Relaxed structures from a DFT study of interstitial Ni at the Si core of the basal 30° Shockley partial in SiC (P63mc)

They can include metastable forms and reference structures, such as a clean host or a free molecule. Learned potentials proposed many of the starting structures, and made any amorphous part.

The defect in the dipole's cell (C448NiSi448, charge -2), relaxed in r2SCAN:
897
Lattice="19.1785 -20.1684 -0.681 18.2296 20.1684 0.7312 0 0 12.3107" pbc="T T T"
C 20.699 -0.312 0.016
Si 11.866 0.266 0.044
Si 20.812 -2.2 0.138
C 15.393 -0.33 0.088
C 17.271 -17.956 0.187
Si 20.836 -17.332 0.19
C 20.891 -15.441 0.249
C 20.895 -5.355 0.245
Si 19.103 -4.73 0.232
C 19.048 -2.835 0.163
C 24.42 -2.807 0.192
Si 15.489 -2.219 0.195
Si 26.198 -2.157 0.235
C 15.555 -15.433 0.287
Si 19.117 -14.812 0.261
C 19.147 -12.913 0.298
C 24.506 -12.927 0.32
Si 15.591 -12.29 0.331
Si 20.93 -12.293 0.298
C 15.595 -10.403 0.328
C 20.934 -10.398 0.306
Si 17.371 -9.774 0.305
Si 22.715 -9.766 0.326
C 17.362 -7.879 0.286
C 22.705 -7.863 0.319
Si 15.583 -7.262 0.3
Si 20.918 -7.247 0.286
C 15.562 -5.376 0.273
Si 13.781 -4.756 0.312
Si 24.47 -4.703 0.28
C 13.741 -2.864 0.276
Si 10.248 -2.316 0.335
C 13.81 -12.902 0.371
C 10.259 -10.389 0.43
C 26.29 -10.404 0.385
Si 12.039 -9.774 0.379
C 12.033 -7.892 0.357
Si 10.253 -7.285 0.417
Si 26.285 -7.215 0.392
C 10.249 -5.413 0.421
C 26.28 -5.303 0.359
Si 28.071 -9.771 0.45
C 28.067 -7.859 0.475
Si 8.478 -4.784 0.494
Si 29.898 -4.708 0.544
C 8.486 -2.907 0.532
C 31.676 -5.356 0.594
C 29.952 -2.813 0.615
Si 4.997 -2.219 0.645
Si 8.663 0.25 0.587
C 3.22 -2.846 0.659
Si 31.759 -2.191 0.688
C 5.074 -0.328 0.741
C 31.872 -0.296 0.826
Si 3.325 0.316 0.769
Si 35.424 0.325 0.831
Si 30.134 0.353 0.901
C 3.427 2.203 0.867
Si 7.048 2.787 0.931
C 8.848 2.116 0.983
C 30.199 2.248 1.025
Si 33.743 2.846 0.958
C 7.092 4.686 0.995
Si 5.304 5.335 0.965
Si 7.114 7.858 1.045
Si 10.696 5.295 1.122
Si 32.023 5.373 1.072
C 10.692 7.211 1.127
Si 28.486 2.993 1.158
C 28.493 4.842 1.173
Si 26.712 5.425 1.246
C 26.71 7.302 1.237
Si 12.473 7.851 1.207
Si 28.492 7.905 1.178
C 12.466 9.751 1.215
Si 24.927 10.4 1.229
C 24.928 12.281 1.222
Si 12.474 12.92 1.245
C 24.991 2.258 1.326
Si 12.521 2.786 1.35
C 12.498 4.684 1.257
C 23.179 4.756 1.326
Si 16.076 5.349 1.327
Si 21.403 5.374 1.345
C 16.053 7.245 1.284
C 21.384 7.265 1.312
Si 17.828 7.876 1.305
Si 23.154 7.898 1.287
C 17.819 9.764 1.291
C 23.15 9.777 1.267
Si 14.249 10.388 1.26
Si 19.597 10.4 1.291
C 14.254 12.288 1.278
C 19.603 12.292 1.297
Si 17.827 12.916 1.305
Si 23.158 12.91 1.268
C 17.853 14.803 1.335
C 23.174 14.791 1.297
Si 16.082 15.438 1.334
Si 21.409 15.432 1.333
C 14.339 2.189 1.419
C 19.702 2.216 1.43
Si 17.915 2.837 1.427
Si 23.219 2.869 1.378
C 17.864 4.726 1.359
C 16.133 17.332 1.394
Si 17.923 17.967 1.411
C 23.33 -0.297 1.539
Si 19.801 0.321 1.54
Si 25.058 0.36 1.461
C 18.004 19.858 1.488
C 18.055 -0.322 1.578
Si 14.449 0.298 1.6
C 19.933 -17.959 1.714
Si 18.169 -17.328 1.734
C 16.392 -2.847 1.735
C 21.724 -2.824 1.701
Si 18.147 -2.21 1.69
Si 23.494 -2.182 1.697
C 12.662 -0.352 1.693
C 18.219 -15.438 1.793
Si 16.451 -14.808 1.826
Si 21.795 -14.819 1.798
C 21.824 -12.916 1.835
Si 18.257 -12.293 1.841
C 18.262 -10.401 1.843
Si 20.04 -9.77 1.841
C 14.695 -7.88 1.848
C 20.03 -7.872 1.826
Si 18.247 -7.254 1.818
C 18.224 -5.365 1.783
C 23.58 -5.337 1.822
Si 16.44 -4.74 1.794
Si 21.78 -4.72 1.778
C 27.206 -2.725 1.833
Si 12.827 -2.234 1.807
C 16.477 -12.912 1.862
Si 12.93 -12.275 1.92
Si 23.61 -12.297 1.856
C 12.93 -10.396 1.91
C 23.612 -10.397 1.871
Si 14.705 -9.772 1.87
Si 25.394 -9.763 1.915
C 25.387 -7.85 1.92
Si 12.913 -7.266 1.884
Si 23.597 -7.233 1.862
C 12.894 -5.38 1.868
Si 11.113 -4.757 1.943
Si 27.191 -4.659 1.907
C 11.067 -2.832 1.949
Si 9.366 -9.774 1.977
C 9.362 -7.898 1.962
Si 7.589 -7.275 2.021
Si 28.965 -7.227 2.032
C 7.597 -5.401 2.043
C 28.975 -5.323 2.05
Si 5.837 -4.749 2.102
Si 7.663 -2.257 2.113
Si 29.054 -2.16 2.145
Si 32.583 -4.723 2.156
C 5.875 -2.857 2.158
C 32.636 -2.826 2.224
Si 2.348 -2.206 2.209
C 7.826 -0.367 2.19
Si 34.434 -2.198 2.261
C 2.421 -0.314 2.285
Si 0.669 0.323 2.308
Si 6.023 0.291 2.27
C 29.273 -0.294 2.447
C 34.52 -0.306 2.357
Si 32.761 0.334 2.393
Si 27.637 0.556 2.37
C 6.126 2.175 2.438
Si 4.343 2.82 2.424
C 32.846 2.221 2.492
C 4.397 4.714 2.487
Si 9.779 2.727 2.613
Si 31.096 2.863 2.565
C 9.792 4.646 2.625
C 31.128 4.753 2.617
Si 8 5.308 2.559
C 8.011 7.222 2.589
C 27.618 2.376 2.716
Si 29.377 5.423 2.703
C 29.382 7.3 2.711
Si 9.794 7.847 2.655
C 9.789 9.754 2.679
Si 11.57 10.391 2.744
Si 25.85 2.924 2.833
C 25.827 4.796 2.803
Si 13.394 5.328 2.799
Si 24.055 5.398 2.849
C 13.377 7.23 2.761
C 24.044 7.284 2.824
Si 15.154 7.865 2.811
Si 20.494 7.885 2.848
Si 25.82 7.905 2.781
C 15.145 9.757 2.805
C 20.486 9.77 2.829
C 25.816 9.779 2.761
Si 16.926 10.394 2.827
Si 22.263 10.403 2.81
C 11.57 12.298 2.769
C 16.932 12.29 2.839
C 22.267 12.29 2.809
Si 15.153 12.915 2.827
Si 20.495 12.916 2.836
C 11.606 2.135 2.89
C 22.351 2.232 2.935
Si 15.236 2.823 2.948
C 15.19 4.713 2.867
C 20.525 4.737 2.896
Si 18.744 5.361 2.891
C 18.721 7.255 2.851
C 15.179 14.806 2.858
C 20.517 14.8 2.866
Si 18.749 15.437 2.883
C 18.796 17.328 2.939
C 26.053 -0.244 3.002
C 17.035 2.206 2.974
Si 20.573 2.849 2.955
C 15.402 -0.335 3.132
C 20.693 -0.311 3.099
Si 17.146 0.311 3.09
Si 22.439 0.337 3.056
C 19.047 -2.835 3.243
Si 20.81 -2.199 3.218
C 17.272 -17.956 3.263
Si 20.837 -17.333 3.265
C 20.891 -15.441 3.326
Si 19.118 -14.812 3.338
C 15.562 -5.376 3.348
C 20.894 -5.354 3.324
Si 19.103 -4.73 3.311
C 13.742 -2.868 3.333
C 24.446 -2.787 3.267
Si 15.489 -2.223 3.26
Si 26.236 -2.117 3.292
Si 11.789 0.256 3.293
C 15.557 -15.432 3.363
C 13.812 -12.901 3.448
C 19.147 -12.913 3.376
C 24.504 -12.924 3.398
Si 15.592 -12.29 3.407
Si 20.93 -12.293 3.375
C 15.595 -10.403 3.403
C 20.934 -10.398 3.383
Si 17.372 -9.774 3.382
Si 22.715 -9.766 3.403
C 12.033 -7.892 3.434
C 17.362 -7.879 3.362
C 22.705 -7.864 3.396
Si 15.583 -7.262 3.377
Si 20.917 -7.246 3.364
C 26.281 -5.302 3.436
Si 13.782 -4.758 3.385
Si 24.478 -4.691 3.358
C 10.258 -10.387 3.508
C 26.29 -10.404 3.463
Si 12.039 -9.774 3.455
Si 28.071 -9.77 3.528
Si 10.253 -7.286 3.486
Si 26.284 -7.214 3.468
C 10.247 -5.416 3.491
C 28.066 -7.858 3.552
Si 8.475 -4.79 3.582
Si 29.894 -4.701 3.624
C 8.474 -2.917 3.642
Si 10.228 -2.315 3.596
C 31.673 -5.352 3.672
C 3.22 -2.845 3.731
C 29.936 -2.805 3.693
Si 4.998 -2.219 3.714
Si 31.751 -2.185 3.77
C 5.082 -0.327 3.784
Si 3.328 0.316 3.826
Si 8.591 0.264 3.835
C 31.863 -0.294 3.925
Si 35.427 0.326 3.906
C 3.429 2.202 3.941
Si 30.108 0.356 3.998
Si 7.034 2.803 4.017
Si 33.744 2.848 4.034
Si 5.301 5.34 4.043
C 8.813 2.139 4.08
C 30.206 2.243 4.107
C 7.084 4.696 4.074
Si 32.025 5.375 4.149
Si 7.113 7.858 4.122
C 10.217 -0.506 4.157
Si 28.478 2.931 4.239
Si 10.698 5.296 4.196
C 10.693 7.211 4.203
C 12.503 4.688 4.328
C 28.488 4.806 4.25
Si 26.716 5.417 4.324
C 26.712 7.297 4.314
Si 12.473 7.851 4.284
Si 28.492 7.908 4.256
C 12.466 9.752 4.293
C 23.15 9.777 4.344
Si 14.249 10.389 4.337
Si 24.928 10.401 4.306
C 24.929 12.282 4.299
Si 12.472 12.922 4.323
Si 23.158 12.91 4.343
C 24.994 2.265 4.395
Si 12.534 2.796 4.421
C 17.863 4.725 4.437
C 23.18 4.756 4.403
Si 16.074 5.347 4.405
Si 21.404 5.374 4.422
C 16.052 7.244 4.362
C 21.384 7.266 4.389
Si 17.828 7.875 4.383
Si 23.155 7.897 4.364
C 17.818 9.764 4.369
Si 19.597 10.399 4.369
C 14.253 12.289 4.356
C 19.603 12.291 4.375
Si 17.827 12.916 4.383
C 17.853 14.803 4.413
C 23.174 14.792 4.37
Si 16.082 15.439 4.412
Si 21.409 15.432 4.408
Si 25.114 0.375 4.508
C 14.355 2.191 4.491
C 19.699 2.216 4.508
Si 17.911 2.835 4.505
Si 23.222 2.869 4.451
C 16.135 17.332 4.471
Si 17.924 17.967 4.488
C 23.362 -0.287 4.594
Si 19.792 0.321 4.618
C 18.006 19.858 4.565
C 12.846 -0.368 4.75
C 18.038 -0.32 4.658
Si 14.534 0.297 4.662
C 19.935 -17.96 4.791
Si 18.17 -17.329 4.811
C 16.381 -2.843 4.813
C 21.731 -2.82 4.774
Si 18.14 -2.209 4.767
Si 23.503 -2.173 4.766
C 18.22 -15.439 4.871
Si 16.451 -14.808 4.904
Si 21.792 -14.815 4.876
C 16.477 -12.911 4.94
C 21.823 -12.914 4.913
Si 18.257 -12.293 4.919
Si 23.609 -12.297 4.934
C 18.261 -10.401 4.921
C 23.612 -10.397 4.949
Si 14.71 -9.778 4.948
Si 20.04 -9.77 4.919
C 14.705 -7.893 4.926
C 20.029 -7.872 4.904
Si 18.246 -7.254 4.896
Si 23.597 -7.233 4.937
C 12.927 -5.419 4.945
C 18.221 -5.364 4.86
C 23.581 -5.336 4.895
Si 16.435 -4.738 4.873
Si 21.783 -4.717 4.854
C 27.197 -2.731 4.899
Si 12.872 -2.261 4.882
Si 12.93 -12.275 4.996
C 12.93 -10.395 4.987
Si 25.394 -9.763 4.992
C 9.365 -7.89 5.041
C 25.387 -7.85 4.996
Si 12.93 -7.286 4.962
Si 11.153 -4.837 5.017
Si 27.188 -4.659 4.982
C 11.167 -3.008 5.019
Si 9.367 -9.77 5.056
Si 7.588 -7.277 5.1
Si 28.965 -7.227 5.11
C 7.589 -5.405 5.123
C 28.973 -5.323 5.128
Si 5.827 -4.755 5.18
Si 32.584 -4.724 5.233
C 5.843 -2.87 5.238
Si 7.601 -2.249 5.195
Si 29.026 -2.145 5.223
C 32.639 -2.83 5.298
Si 2.355 -2.206 5.287
Si 34.437 -2.198 5.336
C 7.614 -0.359 5.29
C 2.439 -0.314 5.362
C 34.535 -0.307 5.43
Si 0.676 0.322 5.385
Si 5.927 0.306 5.361
C 29.165 -0.261 5.505
Si 32.786 0.335 5.459
C 6.102 2.188 5.518
Si 4.333 2.831 5.503
C 32.852 2.223 5.567
Si 31.103 2.868 5.637
C 4.391 4.721 5.565
Si 8.002 5.308 5.636
Si 9.797 2.741 5.681
C 9.798 4.653 5.702
C 31.131 4.756 5.692
C 8.012 7.222 5.667
Si 9.794 7.847 5.733
C 27.59 2.371 5.786
Si 29.377 5.42 5.769
C 13.375 7.228 5.84
C 29.382 7.298 5.784
C 9.789 9.754 5.757
C 25.817 9.78 5.838
Si 11.57 10.391 5.822
C 11.569 12.299 5.847
C 10.242 -0.515 5.896
C 11.637 2.154 5.95
Si 25.839 2.933 5.903
C 15.189 4.712 5.947
C 25.823 4.802 5.881
Si 13.391 5.325 5.879
Si 24.053 5.401 5.926
C 18.722 7.255 5.928
C 24.043 7.286 5.902
Si 15.154 7.864 5.889
Si 20.494 7.885 5.925
Si 25.821 7.904 5.858
C 15.144 9.757 5.883
C 20.487 9.77 5.907
Si 16.926 10.394 5.905
Si 22.263 10.403 5.887
C 16.932 12.289 5.916
C 22.268 12.291 5.887
Si 15.153 12.915 5.905
Si 20.496 12.916 5.914
C 15.18 14.805 5.935
C 20.518 14.801 5.944
C 22.355 2.232 6.01
Si 15.232 2.822 6.028
Si 20.575 2.848 6.031
C 20.526 4.737 5.973
Si 18.745 5.36 5.968
Si 18.75 15.437 5.961
C 18.799 17.33 6.017
C 25.952 -0.281 6.053
Si 22.454 0.338 6.118
C 17.032 2.206 6.056
C 15.393 -0.33 6.243
C 20.704 -0.311 6.169
Si 11.866 0.266 6.199
Si 17.141 0.312 6.188
Si 27.599 0.552 6.159
C 17.272 -17.956 6.341
Si 20.836 -17.333 6.345
C 19.049 -2.834 6.317
C 24.429 -2.801 6.344
Si 20.813 -2.199 6.291
C 15.556 -15.432 6.442
C 20.89 -15.441 6.404
Si 19.117 -14.812 6.416
C 17.362 -7.879 6.441
Si 20.918 -7.246 6.44
C 15.562 -5.376 6.429
C 20.895 -5.354 6.399
Si 19.104 -4.73 6.387
Si 24.472 -4.699 6.435
C 13.741 -2.864 6.432
Si 15.489 -2.219 6.351
Si 26.207 -2.137 6.351
C 13.811 -12.902 6.526
C 19.147 -12.913 6.454
C 24.506 -12.927 6.475
Si 15.591 -12.29 6.487
Si 20.93 -12.293 6.453
C 15.595 -10.403 6.484
C 20.934 -10.398 6.461
C 26.289 -10.405 6.54
Si 12.039 -9.775 6.534
Si 17.371 -9.774 6.461
Si 22.715 -9.766 6.48
C 12.033 -7.892 6.513
C 22.705 -7.863 6.472
Si 15.582 -7.262 6.455
Si 26.283 -7.216 6.545
C 26.278 -5.306 6.511
Si 13.781 -4.756 6.468
Si 10.248 -2.316 6.49
C 10.258 -10.39 6.585
Si 28.071 -9.77 6.605
C 28.066 -7.858 6.63
Si 10.253 -7.285 6.573
C 10.249 -5.413 6.576
Si 8.478 -4.784 6.649
C 31.674 -5.352 6.748
Si 29.896 -4.698 6.696
C 8.486 -2.907 6.687
Si 8.663 0.25 6.742
C 3.219 -2.846 6.815
C 29.94 -2.803 6.758
Si 4.997 -2.219 6.8
Si 31.757 -2.189 6.839
C 5.074 -0.328 6.896
Si 3.324 0.316 6.924
C 31.9 -0.297 6.976
Si 35.427 0.325 6.984
Si 30.17 0.353 7.04
C 3.426 2.203 7.022
C 8.848 2.115 7.138
Si 7.048 2.787 7.086
Si 33.744 2.847 7.112
Si 5.304 5.335 7.12
C 30.208 2.249 7.174
C 7.092 4.686 7.151
Si 32.024 5.373 7.227
Si 7.114 7.858 7.2
Si 28.485 2.971 7.301
C 28.492 4.829 7.322
Si 10.696 5.295 7.277
C 10.692 7.211 7.282
Si 28.492 7.904 7.333
C 12.498 4.684 7.412
Si 26.714 5.419 7.401
C 16.053 7.245 7.439
C 26.711 7.298 7.392
Si 12.473 7.851 7.362
Si 23.155 7.897 7.442
C 12.466 9.752 7.37
C 17.819 9.764 7.447
C 23.15 9.776 7.422
Si 14.249 10.389 7.415
Si 19.597 10.4 7.447
Si 24.927 10.4 7.384
C 14.253 12.289 7.434
C 24.928 12.281 7.378
Si 12.473 12.922 7.4
Si 23.158 12.91 7.423
C 24.991 2.262 7.468
Si 12.521 2.786 7.505
Si 23.22 2.87 7.528
C 17.864 4.726 7.514
C 23.18 4.756 7.481
Si 16.076 5.349 7.483
Si 21.403 5.374 7.5
C 21.384 7.265 7.467
Si 17.828 7.876 7.46
C 19.603 12.292 7.452
Si 17.827 12.916 7.46
C 17.853 14.803 7.49
C 23.174 14.791 7.453
Si 16.082 15.439 7.489
Si 21.409 15.432 7.488
C 16.134 17.332 7.548
Si 25.075 0.369 7.587
C 14.339 2.189 7.574
C 19.703 2.216 7.584
Si 17.915 2.837 7.582
Si 17.924 17.967 7.565
C 18.006 19.858 7.642
C 18.056 -0.322 7.731
C 23.342 -0.293 7.685
Si 19.802 0.321 7.692
Si 18.147 -2.21 7.844
Si 23.491 -2.179 7.842
C 12.662 -0.352 7.848
Si 14.449 0.298 7.755
C 19.932 -17.959 7.87
Si 18.168 -17.329 7.89
C 18.219 -15.438 7.949
C 18.224 -5.365 7.938
Si 16.44 -4.74 7.95
Si 21.78 -4.719 7.932
C 16.392 -2.847 7.89
C 21.724 -2.823 7.852
Si 16.451 -14.809 7.981
Si 21.794 -14.819 7.953
C 16.477 -12.913 8.017
C 21.824 -12.916 7.991
Si 18.257 -12.293 7.997
Si 23.61 -12.297 8.011
C 18.262 -10.401 7.998
C 23.611 -10.397 8.026
Si 14.705 -9.773 8.025
Si 20.04 -9.77 7.996
C 14.695 -7.881 8.004
C 20.03 -7.872 7.981
Si 12.913 -7.267 8.04
Si 18.248 -7.254 7.973
Si 23.596 -7.236 8.015
C 12.894 -5.38 8.023
C 23.579 -5.34 7.974
C 27.203 -2.738 7.954
Si 12.827 -2.233 7.963
Si 12.93 -12.277 8.075
C 12.929 -10.397 8.065
Si 9.366 -9.775 8.132
Si 25.394 -9.764 8.069
C 9.362 -7.899 8.117
C 25.387 -7.852 8.074
Si 11.113 -4.757 8.098
Si 27.192 -4.665 8.053
C 11.067 -2.832 8.104
Si 7.589 -7.275 8.177
Si 28.966 -7.228 8.186
C 7.597 -5.401 8.198
C 28.976 -5.324 8.202
Si 5.837 -4.749 8.257
Si 32.583 -4.723 8.31
C 5.875 -2.857 8.313
Si 7.663 -2.257 8.268
Si 29.056 -2.15 8.304
C 7.825 -0.367 8.345
C 32.637 -2.827 8.376
Si 2.348 -2.206 8.365
Si 34.436 -2.198 8.414
C 2.421 -0.314 8.441
Si 6.023 0.291 8.425
C 34.529 -0.307 8.511
Si 0.668 0.323 8.464
Si 32.775 0.333 8.546
Si 27.666 0.543 8.537
C 29.33 -0.289 8.573
C 6.126 2.175 8.593
C 32.848 2.22 8.646
Si 4.343 2.82 8.579
C 4.397 4.714 8.642
Si 31.098 2.863 8.717
Si 8 5.308 8.714
C 8.011 7.222 8.744
Si 9.779 2.727 8.768
C 9.792 4.646 8.78
C 31.129 4.753 8.771
Si 9.794 7.847 8.81
C 9.789 9.754 8.834
C 27.619 2.371 8.862
Si 29.375 5.417 8.854
C 13.377 7.23 8.916
C 29.381 7.297 8.864
Si 25.82 7.903 8.936
C 25.816 9.778 8.916
Si 11.57 10.39 8.899
C 11.57 12.297 8.924
C 11.606 2.135 9.046
Si 25.853 2.914 8.981
C 15.191 4.713 9.022
C 25.827 4.79 8.958
Si 13.394 5.328 8.954
Si 18.744 5.361 9.046
Si 24.056 5.396 9.004
C 18.721 7.255 9.006
C 24.044 7.282 8.98
Si 15.154 7.865 8.966
Si 20.494 7.885 9.003
C 15.145 9.757 8.96
C 20.486 9.77 8.985
Si 16.926 10.394 8.983
Si 22.262 10.403 8.965
C 16.932 12.29 8.994
C 22.267 12.29 8.964
Si 15.153 12.915 8.982
Si 20.495 12.916 8.992
C 15.18 14.806 9.013
C 20.516 14.8 9.021
Si 18.749 15.437 9.038
C 25.985 -0.254 9.117
C 17.035 2.206 9.13
C 22.353 2.232 9.088
Si 15.236 2.823 9.103
Si 20.574 2.849 9.109
C 20.525 4.737 9.051
C 18.795 17.329 9.095
C 20.693 -0.312 9.25
Si 17.147 0.31 9.245
Si 22.438 0.337 9.202
C 15.402 -0.335 9.287
C 17.272 -17.956 9.419
Si 20.837 -17.333 9.421
C 19.047 -2.835 9.398
C 24.418 -2.807 9.419
Si 15.49 -2.223 9.415
Si 20.81 -2.2 9.372
Si 26.182 -2.161 9.378
Si 11.79 0.256 9.448
C 15.556 -15.433 9.519
C 20.891 -15.442 9.482
Si 19.117 -14.813 9.494
C 19.147 -12.913 9.531
Si 20.93 -12.293 9.53
C 20.934 -10.399 9.538
Si 17.371 -9.774 9.538
C 17.362 -7.879 9.517
Si 15.583 -7.262 9.533
Si 20.918 -7.247 9.519
C 15.563 -5.376 9.503
C 20.894 -5.355 9.478
Si 13.782 -4.758 9.54
Si 19.103 -4.73 9.466
Si 24.472 -4.706 9.513
C 13.742 -2.868 9.489
C 13.812 -12.903 9.604
C 24.504 -12.924 9.553
Si 15.591 -12.291 9.563
C 15.595 -10.403 9.559
C 26.289 -10.405 9.618
Si 12.039 -9.775 9.61
Si 22.715 -9.767 9.558
C 12.033 -7.892 9.59
C 22.705 -7.865 9.551
Si 10.253 -7.286 9.641
Si 26.285 -7.217 9.622
C 10.247 -5.416 9.646
C 26.281 -5.306 9.588
C 10.258 -10.389 9.663
Si 28.072 -9.771 9.683
C 28.067 -7.859 9.707
Si 8.475 -4.79 9.738
C 31.676 -5.357 9.826
Si 29.898 -4.709 9.776
C 8.474 -2.917 9.797
C 29.947 -2.819 9.843
Si 10.228 -2.315 9.751
C 3.22 -2.845 9.887
Si 4.998 -2.219 9.869
Si 31.758 -2.187 9.922
C 5.082 -0.327 9.94
Si 3.328 0.316 9.982
Si 8.591 0.264 9.99
C 31.882 -0.296 10.077
Si 35.426 0.325 10.064
Si 30.133 0.356 10.139
C 3.429 2.202 10.097
C 8.813 2.139 10.235
Si 7.034 2.803 10.172
Si 33.743 2.846 10.19
C 7.084 4.696 10.23
Si 5.3 5.34 10.198
C 10.217 -0.506 10.312
C 30.207 2.242 10.261
Si 32.024 5.373 10.305
Si 7.113 7.857 10.277
Si 28.477 2.93 10.388
C 28.488 4.806 10.404
Si 10.698 5.296 10.351
C 10.693 7.211 10.358
Si 12.473 7.85 10.439
Si 28.491 7.906 10.41
C 12.467 9.751 10.448
C 12.503 4.688 10.484
Si 26.715 5.414 10.478
C 16.052 7.244 10.517
C 21.384 7.266 10.544
C 26.711 7.296 10.469
Si 17.828 7.875 10.538
Si 23.155 7.898 10.519
C 17.818 9.764 10.524
C 23.15 9.777 10.499
Si 14.25 10.388 10.493
Si 19.597 10.399 10.525
Si 24.927 10.401 10.461
C 14.255 12.288 10.511
C 19.603 12.291 10.53
C 24.929 12.282 10.454
Si 12.474 12.92 10.478
Si 17.827 12.916 10.538
Si 23.158 12.91 10.499
C 23.174 14.792 10.526
Ni 27.329 -0.692 10.582
C 14.355 2.191 10.647
C 24.994 2.266 10.552
Si 12.534 2.796 10.576
Si 23.22 2.87 10.606
C 17.863 4.725 10.593
C 23.179 4.756 10.558
Si 16.075 5.347 10.561
Si 21.403 5.374 10.577
C 17.853 14.803 10.569
Si 16.082 15.438 10.567
Si 21.409 15.432 10.563
C 16.134 17.332 10.627
Si 17.924 17.967 10.644
C 23.339 -0.294 10.75
Si 25.071 0.381 10.667
C 19.701 2.215 10.663
Si 17.912 2.835 10.66
C 18.005 19.858 10.723
C 18.038 -0.321 10.812
Si 14.535 0.297 10.817
Si 19.793 0.32 10.772
C 19.935 -17.96 10.947
C 21.727 -2.823 10.931
Si 18.141 -2.209 10.923
Si 23.496 -2.178 10.925
C 12.847 -0.368 10.905
Si 18.169 -17.33 10.968
C 18.219 -15.439 11.027
Si 21.792 -14.815 11.032
C 18.221 -5.364 11.016
Si 16.435 -4.738 11.028
Si 21.781 -4.72 11.01
C 16.382 -2.843 10.969
Si 12.873 -2.261 11.037
Si 16.451 -14.809 11.059
C 16.476 -12.912 11.095
C 21.823 -12.914 11.069
Si 18.257 -12.293 11.074
Si 23.609 -12.297 11.09
C 12.93 -10.395 11.143
C 18.261 -10.401 11.076
C 23.612 -10.397 11.105
Si 14.71 -9.778 11.103
Si 20.04 -9.77 11.074
Si 25.395 -9.763 11.148
C 14.706 -7.893 11.081
C 20.029 -7.872 11.059
Si 12.93 -7.286 11.117
Si 18.246 -7.254 11.051
Si 23.597 -7.237 11.094
C 12.927 -5.419 11.1
C 23.579 -5.342 11.052
Si 27.194 -4.67 11.136
C 27.205 -2.772 11.101
Si 12.93 -12.275 11.152
Si 9.367 -9.771 11.21
C 9.365 -7.891 11.196
C 25.388 -7.85 11.152
Si 11.153 -4.837 11.173
C 11.167 -3.008 11.174
Si 7.588 -7.277 11.256
Si 28.967 -7.232 11.264
C 7.589 -5.405 11.279
C 28.977 -5.332 11.281
Si 5.827 -4.755 11.335
Si 7.601 -2.249 11.35
Si 32.584 -4.725 11.388
C 5.843 -2.87 11.393
Si 2.354 -2.206 11.443
Si 29.061 -2.182 11.381
C 7.614 -0.358 11.445
C 32.639 -2.831 11.455
Si 34.436 -2.199 11.493
C 2.438 -0.314 11.518
Si 0.676 0.322 11.541
Si 5.927 0.306 11.516
C 29.182 -0.273 11.643
C 34.531 -0.307 11.591
Si 32.78 0.334 11.619
C 6.102 2.188 11.674
C 32.85 2.221 11.725
Si 4.333 2.831 11.658
C 4.391 4.721 11.72
Si 9.797 2.741 11.836
Si 31.099 2.865 11.793
C 31.129 4.754 11.849
Si 8.002 5.308 11.791
C 8.012 7.222 11.822
C 9.798 4.653 11.857
Si 29.377 5.421 11.923
C 29.381 7.299 11.938
Si 9.794 7.846 11.888
C 9.789 9.753 11.912
C 27.589 2.415 11.954
C 25.817 4.807 12.039
Si 13.392 5.324 12.035
C 13.375 7.228 11.995
Si 15.154 7.864 12.044
Si 25.82 7.905 12.013
C 15.145 9.757 12.038
C 25.817 9.78 11.993
Si 11.571 10.389 11.977
Si 22.263 10.404 12.043
C 11.572 12.295 12.002
C 22.268 12.292 12.042
C 10.243 -0.515 12.051
C 11.637 2.154 12.105
Si 25.83 2.94 12.065
C 15.189 4.712 12.103
C 20.526 4.736 12.128
Si 18.745 5.36 12.123
Si 24.049 5.405 12.082
C 18.722 7.255 12.084
C 24.041 7.288 12.057
Si 20.494 7.885 12.08
C 20.487 9.77 12.062
Si 16.926 10.394 12.06
C 16.932 12.289 12.072
Si 15.154 12.914 12.06
Si 20.496 12.917 12.069
C 15.18 14.804 12.091
C 20.518 14.801 12.099
Si 18.75 15.437 12.116
C 25.906 -0.282 12.243
C 17.033 2.206 12.212
C 22.356 2.231 12.167
Si 15.233 2.822 12.183
Si 20.575 2.848 12.187
C 18.799 17.33 12.173
Si 17.142 0.311 12.343
Si 22.446 0.336 12.279
Si 27.571 0.623 12.344
